Relaxed surfaces of Cu2Al2TeS3 (C2)

Miller indices refer to the conventional cell with roughly a = 12.1 Å, b = 5.5 Å, c = 5.5 Å, beta = 116.2°. A slab's termination, or an adsorbate's site, needn't be the most stable one. Unless it was free, the lattice is the bulk crystal's, which may come from another functional.

A (001) slab (6 Al, 6 Cu, 9 S and 3 Te atoms), relaxed in r2SCAN+rVV10 with the first 10 atoms held:
24
Lattice="5.4565 0 0 2.7282 6.0198 0 0 0 28.3879" pbc="T T F"
S 1.519 1.168 11.447
Cu 5.453 2.808 12.035
Te 6.9 4.799 12.717
Cu 2.725 0.77 13.398
S 4.247 2.411 13.986
Al 2.968 4.17 14.682
S 4.22 5.999 15.169
Al 5.697 1.808 15.657
S 6.975 3.567 16.352
Cu 5.453 5.208 16.941
Te 1.9 2.481 7.303
Cu 5.565 1.132 8.154
Cu 5.862 3.778 8.855
S 6.856 5.933 9.188
Al 2.816 1.784 9.629
S 4.169 3.54 10.276
Al 2.98 5.433 10.772
Te 4.172 1.198 17.625
Cu 2.571 3.096 18.398
S 4.172 4.758 18.821
Al 5.693 0.551 19.63
Al 6.074 4.32 19.945
S 1.496 2.32 20.253
S 7.002 5.858 21.167

A (101) slab (12 Al, 12 Cu, 18 S and 6 Te atoms), relaxed in r2SCAN+rVV10:
48
Lattice="5.4565 0 0 0 15.2497 0 0 0 24.196" pbc="T T F"
Te 4.287 13.412 6.83
S 4.276 9.577 6.969
S 4.129 5.711 7.107
S 4.21 2.1 7.417
Al 3.44 7.753 7.712
Cu 3.163 11.342 7.804
Cu 3.177 0.139 7.885
Al 3.328 3.96 8.24
Al 0.05 13.408 9.048
Al 0.194 1.856 9.133
Cu 5.259 5.623 9.121
Cu 5.162 9.804 9.059
S 1.326 3.881 9.227
Te 1.346 7.722 9.177
S 1.382 11.506 9.174
S 1.429 0 9.269
Al 2.893 11.535 10.871
S 4.204 13.383 10.997
Cu 2.704 4.045 11.061
S 4.154 9.618 11.146
Te 4.134 1.954 11.209
S 4.131 5.885 11.152
Cu 2.656 15.101 11.212
Al 2.846 7.781 11.274
Al 0.118 5.769 12.922
S 1.426 3.932 13.05
S 1.403 7.664 13.044
Te 1.405 11.595 12.987
Cu 5.384 13.698 12.984
Cu 5.432 9.505 13.135
S 1.475 0.167 13.199
Al 0.165 2.015 13.325
S 4.157 13.55 14.927
S 4.11 2.043 15.022
Te 4.074 5.828 15.019
S 4.054 9.669 14.969
Al 2.779 0.142 15.148
Cu 2.433 3.745 15.137
Cu 2.531 7.927 15.075
Al 2.923 11.694 15.063
Al 0.6 9.59 15.956
Cu 0.449 13.411 16.311
Cu 0.435 2.207 16.392
Al 0.712 5.797 16.484
S 1.482 11.45 16.779
S 1.401 7.839 17.089
S 1.548 3.973 17.226
Te 1.559 0.137 17.366

A (20-1) slab (6 Al, 6 Cu, 9 S and 3 Te atoms), relaxed in r2SCAN+rVV10 with the first 8 atoms held:
24
Lattice="5.4565 0 0 2.7282 6.0967 0 0 0 27.9525" pbc="T T F"
S 6.975 3.657 11.974
Al 2.968 1.955 12.481
Te 1.444 0 13.141
Al 5.697 4.142 13.802
S 4.247 2.44 14.309
Cu 5.453 0.634 15.148
S 6.948 4.836 15.563
Cu 2.725 2.941 15.979
S 4.267 0.073 7.285
Te 1.334 2.441 7.94
Al 2.536 4.609 8.399
Al 2.908 0.659 8.919
S 4.353 4.939 9.618
Cu 5.636 3.072 10.161
S 4.2 1.314 10.7
Cu 2.698 5.491 11.105
S 1.505 1.148 16.791
Al 5.657 5.54 17.294
Te 4.194 3.544 18.028
Al 5.805 1.61 18.73
S 7.049 5.951 19.076
Cu 2.249 3.814 19.606
Cu 2.806 1.034 20.036
S 1.179 2.219 20.703

A (11-1) slab (6 Al, 6 Cu, 9 S and 3 Te atoms), relaxed in r2SCAN+rVV10 with the first 8 atoms held:
24
Lattice="6.6092 0 0 -2.1713 6.3165 0 0 0 24.1137" pbc="T T F"
Cu -0.293 6.272 10.99
S 4.001 0.858 11.169
S -0.428 3.961 11.238
Al 4.051 3.144 11.336
Te 0.663 0.774 13.08
Al 0.719 3.339 13.122
S 2.902 3.96 13.114
Cu 2.69 6.249 13.124
S -0.356 4.064 7.044
S 3.986 0.746 7.415
Cu 4.547 2.899 7.769
Al -0.071 5.985 8.018
Cu 0.319 3.374 9.105
S 0.681 0.937 9.213
Te 2.826 3.979 9.248
Al 5.14 0.23 9.269
S -0.405 4.012 14.978
S 3.995 0.865 15.07
Cu 3.878 3.42 15.168
Al -0.248 6.286 15.2
Al 3.277 5.956 16.276
Cu 0.934 2.883 16.361
S 0.7 0.702 16.92
Te 2.938 3.819 17.523

A (11-1) slab (6 Al, 6 Cu, 9 S and 3 Te atoms), relaxed in r2SCAN+rVV10 with the first 8 atoms held:
24
Lattice="6.6092 0 0 -2.1713 6.3165 0 0 0 24.0942" pbc="T T F"
Al 5.076 0.208 11.032
S 0.649 0.829 11.024
Cu 0.438 3.118 11.034
Te 2.848 3.959 10.99
Cu -0.293 6.272 12.759
S 4.001 0.858 12.938
S -0.428 3.961 13.007
Al 4.051 3.144 13.105
S 2.864 4.064 6.848
Te 0.688 0.806 6.961
Al 1.155 3.184 7.821
Cu 2.957 6.037 7.813
Cu 3.838 3.231 8.714
S -0.504 4.015 9.108
S 3.881 0.893 9.216
Al -0.42 6.314 9.174
Te 0.587 0.743 14.851
Al 0.732 3.297 14.876
S 2.896 3.996 14.886
Cu 4.705 0.018 15.052
Cu 4.308 2.896 16.263
Al 0.199 6.118 16.387
S -0.282 3.969 16.762
S 4.121 0.836 17.098

A (100) slab (6 Al, 6 Cu, 9 S and 3 Te atoms), relaxed in r2SCAN+rVV10 with the first 10 atoms held:
24
Lattice="5.4565 0 0 0 5.4609 0 0 0 30.4827" pbc="T T F"
S 1.492 0.085 12.538
Te 4.172 2.816 12.538
Cu 2.725 1.329 14.026
Al 0.24 4.305 13.966
S 4.247 0.08 15.242
S 1.519 2.907 15.241
Cu 5.453 1.657 16.456
Al 2.968 4.142 16.516
Te 1.444 0.171 17.945
S 4.22 2.901 17.945
Te 1.854 5.279 6.664
Al 2.63 0.906 8.703
Cu 0.76 4.505 8.782
S 4.393 0.006 9.829
S 1.595 2.62 9.817
Cu 2.736 4.317 10.982
Al 0.245 1.346 11.116
Al 2.935 1.699 19.378
Cu 0.037 4.105 19.44
S 4.258 0.274 20.612
S 1.534 2.894 20.701
Al 0.59 1.138 21.73
Cu 2.752 5.319 22.122
S 1.132 0.094 23.492

A (001) slab (10 Al, 10 Cu, 15 S and 5 Te atoms), relaxed in r2SCAN+rVV10 with the first 16 atoms held:
40
Lattice="5.4565 0 0 2.7282 6.0198 0 0 0 38.1988" pbc="T T F"
Al 2.968 4.17 14.682
S 4.22 5.999 15.169
Al 5.697 1.808 15.657
S 6.975 3.567 16.352
Cu 5.453 5.208 16.941
Te 4.172 1.179 17.622
Cu 2.725 3.169 18.303
S 4.247 4.81 18.892
Al 5.697 0.549 19.587
S 1.492 2.378 20.075
Al 5.697 4.208 20.562
S 6.975 5.967 21.258
Cu 2.725 1.588 21.846
Te 4.172 3.578 22.527
Cu 2.725 5.569 23.209
S 1.519 1.19 23.797
Te 1.888 2.5 7.284
Cu 5.562 1.142 8.145
Cu 5.858 3.799 8.848
S 6.852 5.947 9.184
Al 2.814 1.802 9.604
S 4.159 3.557 10.267
Al 2.964 5.444 10.781
S 1.506 1.194 11.414
Cu 5.431 2.813 12.026
Te 6.891 4.792 12.732
Cu 2.712 0.779 13.372
S 4.242 2.409 13.988
Al 5.706 2.953 24.495
S 6.96 4.777 25
Al 2.956 0.578 25.468
S 4.245 2.334 26.155
Cu 2.758 3.993 26.822
Te 4.176 6.015 27.454
Cu 5.288 1.891 28.209
S 6.888 3.544 28.654
Al 5.693 5.366 29.46
Al 3.347 3.112 29.755
S 4.227 1.113 30.075
S 4.265 4.652 30.987
